Relaxed point defects in Ti2ON2 (P1)

Each is one defect in a periodic cell, named by the atoms that it adds and removes. Nearby atoms may have rearranged, and its site needn't be the most stable one. Unless it was free, the lattice is the bulk crystal's, which may come from another functional.

Co in place of one Ti atom (CoN32O16Ti31, charge -3, atomic moments summing to 2.1 μB), relaxed in r2SCAN:
80
Lattice="-5.418 3.8463 -6.6824 5.4135 -3.8564 -6.685 -5.44 -7.7077 -0.0018" pbc="T T T"
O -3.167 -4.781 -12.279
O -0.438 -1.502 -12.075
Ti -5.191 -4.987 -11.92
N -4.58 -6.963 -11.683
N -1.905 -6.229 -10.492
N -1.861 0.076 -10.479
O -2.883 -2.379 -10.415
Ti 0.09 -0.456 -10.326
Ti -2.681 -4.386 -10.247
N -4.685 -4.261 -10.179
O -0.736 -3.883 -10.215
N 1.254 -2.128 -10.144
Ti -2.629 1.852 -10.007
N -4.464 -7.053 -8.98
O -2.002 -8.932 -8.889
O -4.64 -1.203 -8.913
Ti -2.63 -0.902 -8.943
Ti -2.395 -6.878 -8.669
N -6.888 -4.823 -8.719
N 1.26 -4.808 -8.719
Ti 0.386 -3.074 -8.648
Ti -7.751 -3.047 -8.637
O -0.756 -1.327 -8.572
N -2.858 -4.934 -8.379
N -0.5 -6.739 -8.27
Ti -4.937 -5.158 -8.348
N -3.114 0.845 -8.295
Ti -4.866 -7.962 -7.282
Ti -7.578 -0.293 -7.295
O -8.851 -3.991 -7.163
O -0.717 -3.986 -7.171
O -2.869 -1.912 -7.174
O -0.189 -9.649 -7.132
N -6.857 -2.247 -7.078
N 1.253 -2.233 -7.104
Ti -2.275 -9.473 -6.965
Ti -7.573 -5.661 -6.987
Ti 0.518 -5.646 -7.021
Ti -4.951 -1.769 -6.933
N -3.01 -7.587 -6.798
N -5.711 -6.256 -6.787
N 2.427 -6.276 -6.793
N -4.675 -3.782 -6.838
N 3.439 -3.79 -6.842
N -5.691 0.122 -6.818
Ti -2.723 -3.877 -6.695
N -0.295 -6.948 -5.645
Ti -8.076 -2.913 -5.561
Ti 0.064 -2.912 -5.554
O -0.454 -0.916 -5.594
N -2.991 0.78 -5.639
O -3.132 -5.351 -5.39
Ti 2.909 -4.959 -5.371
Ti -5.221 -4.936 -5.28
N -7.146 -4.64 -5.231
N 0.986 -4.642 -5.242
Ti -2.46 -1.121 -5.222
Ti -2.174 -7.144 -5.067
N -4.419 -1.366 -5.055
Ti -4.871 0.577 -5.076
N -1.726 -9.085 -5.042
N -1.866 -3.085 -5.013
Ti 0.421 -6.15 -3.969
O -5.608 -6.29 -3.851
Ti -2.261 1.579 -3.946
N -4.535 -3.74 -3.815
N 0.825 -2.355 -3.805
Ti -2.642 -4.298 -3.653
Ti 0.036 -0.513 -3.589
O -3.446 -7.725 -3.518
N -1.438 -5.988 -3.461
N -1.969 -0.409 -3.488
Ti -5.351 -2.043 -3.325
N -1.702 -3.188 -2.306
Co -5.328 -4.735 -2.183
Ti 0.267 -2.982 -1.967
O -3.379 -5.17 -1.882
Ti -2.212 -1.305 -1.668
N -0.126 -1.074 -1.684
Ti -5.426 -7.692 -0.009

Co in place of one Ti atom (CoN32O16Ti31, charge -2, atomic moments summing to 2.9 μB), loosely relaxed in r2SCAN:
80
Lattice="-5.418 3.8463 -6.6824 5.4135 -3.8564 -6.685 -5.44 -7.7077 -0.0018" pbc="T T T"
O -3.163 -4.774 -12.269
O -0.4 -1.507 -12.103
Ti -5.203 -4.991 -11.907
N -4.592 -6.953 -11.703
N -1.908 -6.219 -10.489
N -1.814 -0.003 -10.486
O -2.897 -2.401 -10.44
Ti -2.69 -4.377 -10.268
Ti 0.075 -0.465 -10.341
N -4.69 -4.265 -10.18
O -0.737 -3.884 -10.205
N 1.263 -2.148 -10.13
Co -2.569 1.772 -10.064
N -4.443 -7.064 -8.981
O -1.957 -8.893 -8.914
O -4.634 -1.202 -8.923
Ti -2.619 -0.885 -8.936
Ti -2.466 -6.854 -8.659
N -6.872 -4.787 -8.686
N 1.251 -4.821 -8.712
Ti -7.762 -3.11 -8.665
Ti 0.384 -3.076 -8.632
O -0.737 -1.33 -8.548
Ti -4.962 -5.153 -8.355
N -2.857 -4.944 -8.377
N -0.428 -6.855 -8.312
N -3.124 0.8 -8.239
Ti -4.871 -7.985 -7.278
Ti -7.549 -0.276 -7.279
O -0.189 -9.615 -7.169
O -8.861 -3.989 -7.178
O -0.724 -4.001 -7.161
O -2.878 -1.936 -7.172
N -6.88 -2.231 -7.102
N 1.259 -2.237 -7.085
Ti -7.617 -5.662 -7.039
Ti 0.55 -5.671 -6.98
Ti -4.97 -1.766 -6.952
Ti -2.275 -9.474 -6.927
N 3.463 -3.791 -6.856
N -3.009 -7.576 -6.809
N -5.714 -6.267 -6.79
N 2.426 -6.268 -6.792
N -4.69 -3.785 -6.847
N -5.698 0.109 -6.802
Ti -2.711 -3.873 -6.7
Ti -5.402 3.835 -6.69
N -0.295 -6.939 -5.65
Ti -8.073 -2.908 -5.566
O -0.457 -0.91 -5.603
N -2.997 0.766 -5.626
Ti 0.059 -2.903 -5.538
O -3.147 -5.33 -5.402
Ti -5.242 -4.959 -5.366
Ti 2.925 -4.955 -5.345
N -7.158 -4.639 -5.26
N 0.996 -4.647 -5.253
Ti -2.447 -1.122 -5.211
N -1.743 -9.063 -5.066
Ti -2.207 -7.15 -5.055
Ti -4.87 0.561 -5.072
N -1.883 -3.089 -5.004
N -4.424 -1.379 -5.048
Ti 0.414 -6.148 -3.972
Ti -2.283 1.564 -3.965
N -4.586 -3.763 -3.796
N 0.771 -2.357 -3.813
O -5.642 -6.187 -3.739
O -3.502 -7.58 -3.558
Ti -2.623 -4.306 -3.65
Ti 0.103 -0.529 -3.576
N -1.446 -5.961 -3.458
N -1.953 -0.404 -3.488
Ti -5.354 -1.998 -3.331
Ti -5.349 -4.756 -2.264
N -1.713 -3.201 -2.296
Ti 0.33 -2.973 -1.999
O -3.478 -5.147 -1.889
Ti -2.2 -1.304 -1.686
N -0.112 -1.08 -1.695

Co in place of one Ti atom (CoN32O16Ti31, atomic moments summing to 1 μB), loosely relaxed in r2SCAN:
80
Lattice="-5.418 3.8463 -6.6824 5.4135 -3.8564 -6.685 -5.44 -7.7077 -0.0018" pbc="T T T"
O -3.163 -4.773 -12.273
O -0.434 -1.49 -12.079
Ti -5.172 -4.984 -11.895
N -4.607 -6.94 -11.69
N -1.905 -6.216 -10.487
N -1.863 0.115 -10.499
O -2.875 -2.353 -10.428
Ti -2.661 -4.367 -10.27
Ti 0.091 -0.446 -10.333
N -4.68 -4.246 -10.177
O -0.735 -3.875 -10.228
N 1.255 -2.119 -10.142
Ti -2.649 1.871 -10.024
O -1.949 -8.894 -8.912
N -4.411 -7.082 -8.95
O -4.662 -1.207 -8.93
Ti -2.63 -0.901 -8.944
Ti -2.437 -6.842 -8.664
N -6.889 -4.827 -8.721
N 1.23 -4.816 -8.718
Ti -7.778 -3.115 -8.679
Ti 0.373 -3.055 -8.643
O -0.762 -1.315 -8.588
Ti -4.929 -5.159 -8.357
N -2.852 -4.937 -8.391
N -0.417 -6.862 -8.315
N -3.133 0.848 -8.315
Ti -7.57 -0.29 -7.284
O -0.182 -9.624 -7.174
Ti -4.829 -7.986 -7.231
O -8.866 -3.996 -7.165
O -0.734 -3.978 -7.177
O -2.889 -1.906 -7.18
N -6.886 -2.24 -7.122
N 1.254 -2.234 -7.105
Ti -2.263 -9.465 -6.959
Ti -7.602 -5.674 -6.987
Ti 0.533 -5.664 -7.02
Ti -4.975 -1.779 -6.952
N 3.449 -3.78 -6.852
N -5.725 -6.266 -6.795
N 2.399 -6.265 -6.799
N -4.679 -3.798 -6.848
N -5.708 0.113 -6.813
N -2.974 -7.596 -6.749
Ti -2.701 -3.878 -6.696
Ti -5.409 3.829 -6.696
N -0.348 -6.944 -5.652
Ti -8.071 -2.919 -5.579
Ti 0.053 -2.92 -5.567
O -0.443 -0.912 -5.587
N -3.002 0.774 -5.645
O -3.119 -5.345 -5.402
Ti -5.222 -4.98 -5.363
Ti 2.896 -4.954 -5.361
N -7.148 -4.641 -5.257
N 0.979 -4.644 -5.262
Ti -2.461 -1.126 -5.229
N -1.735 -9.003 -5.057
Co -2.127 -7.101 -5.114
N -4.428 -1.37 -5.06
Ti -4.888 0.579 -5.084
N -1.885 -3.082 -5.013
Ti 0.404 -6.15 -3.967
Ti -2.289 1.565 -3.957
N -4.578 -3.773 -3.808
N 0.8 -2.365 -3.809
O -5.617 -6.208 -3.734
Ti -2.645 -4.32 -3.684
Ti 0.062 -0.527 -3.584
O -3.495 -7.735 -3.484
N -1.47 -6.027 -3.519
N -1.977 -0.394 -3.493
Ti -5.348 -2.001 -3.356
Ti -5.341 -4.768 -2.263
N -1.725 -3.218 -2.306
Ti 0.257 -3 -1.982
O -3.464 -5.173 -1.912
Ti -2.216 -1.298 -1.689
N -0.146 -1.095 -1.692

Co in place of one Ti atom (CoN32O16Ti31, charge +2, atomic moments summing to 2.7 μB), loosely relaxed in r2SCAN:
80
Lattice="-5.418 3.8463 -6.6824 5.4135 -3.8564 -6.685 -5.44 -7.7077 -0.0018" pbc="T T T"
O -3.149 -4.765 -12.248
O -0.509 -1.422 -11.99
Ti -5.039 -4.966 -11.884
N -4.509 -6.965 -11.702
N -1.758 0.773 -10.94
N -1.906 -6.211 -10.453
O -2.842 -2.204 -10.395
Ti 0.27 -0.485 -10.325
Ti -2.625 -4.368 -10.219
N -4.628 -4.217 -10.168
O -0.743 -3.849 -10.222
N 1.297 -2.11 -10.148
Co -8.151 -5.772 -9.875
O -1.951 -8.938 -8.909
N -4.397 -7.054 -8.949
O -4.692 -1.25 -8.855
Ti -2.708 -1.018 -8.789
N 1.218 -4.823 -8.714
Ti 0.344 -3.108 -8.66
O -0.785 -1.225 -8.747
Ti -2.427 -6.84 -8.624
N -6.824 -4.737 -8.643
Ti -7.748 -3.097 -8.602
N -2.83 -4.944 -8.354
N -3.049 0.783 -8.376
N -0.425 -6.886 -8.294
Ti -4.94 -5.139 -8.331
Ti -4.862 -7.986 -7.267
Ti -7.555 -0.274 -7.271
O -8.856 -3.999 -7.181
O -0.742 -3.985 -7.185
N 1.217 -2.242 -7.152
O -2.855 -1.902 -7.16
Ti -2.331 -9.558 -7.078
O -0.214 -9.629 -7.119
N -6.885 -2.22 -7.077
Ti -7.574 -5.687 -7.035
Ti 0.463 -5.679 -6.993
N 3.438 -3.83 -6.929
Ti -5.022 -1.782 -6.919
N -5.688 -6.259 -6.781
N 2.383 -6.27 -6.794
N -4.659 -3.778 -6.815
N -5.713 0.147 -6.793
N -2.977 -7.701 -6.723
Ti -10.845 -3.861 -6.692
Ti -2.711 -3.883 -6.675
N -3 0.765 -5.657
N -0.387 -7.023 -5.604
O -0.48 -0.92 -5.635
Ti 2.854 -5.029 -5.459
Ti -8.04 -2.941 -5.544
Ti 0.027 -2.899 -5.546
O -3.135 -5.366 -5.399
Ti -5.249 -4.96 -5.336
N -7.146 -4.658 -5.255
N 0.941 -4.676 -5.266
Ti -2.456 -1.116 -5.2
Ti -4.881 0.583 -5.102
Ti -2.284 -7.009 -5.013
N -1.908 -3.091 -5.012
N -4.438 -1.356 -5.042
N -1.66 -9.662 -4.881
Ti 0.376 -6.123 -3.952
Ti -2.255 1.555 -3.985
N -4.581 -3.777 -3.781
N 0.69 -2.381 -3.817
O -5.595 -6.209 -3.735
O -3.429 -7.712 -3.604
Ti -2.621 -4.272 -3.612
Ti 0.069 -0.545 -3.586
N -1.954 -0.397 -3.495
N -1.478 -5.928 -3.447
Ti -5.339 -2.017 -3.351
N -1.716 -3.196 -2.281
Ti -5.325 -4.784 -2.239
Ti 0.283 -2.978 -2.007
O -3.474 -5.152 -1.857
Ti -2.219 -1.295 -1.723
N -0.101 -1.083 -1.693
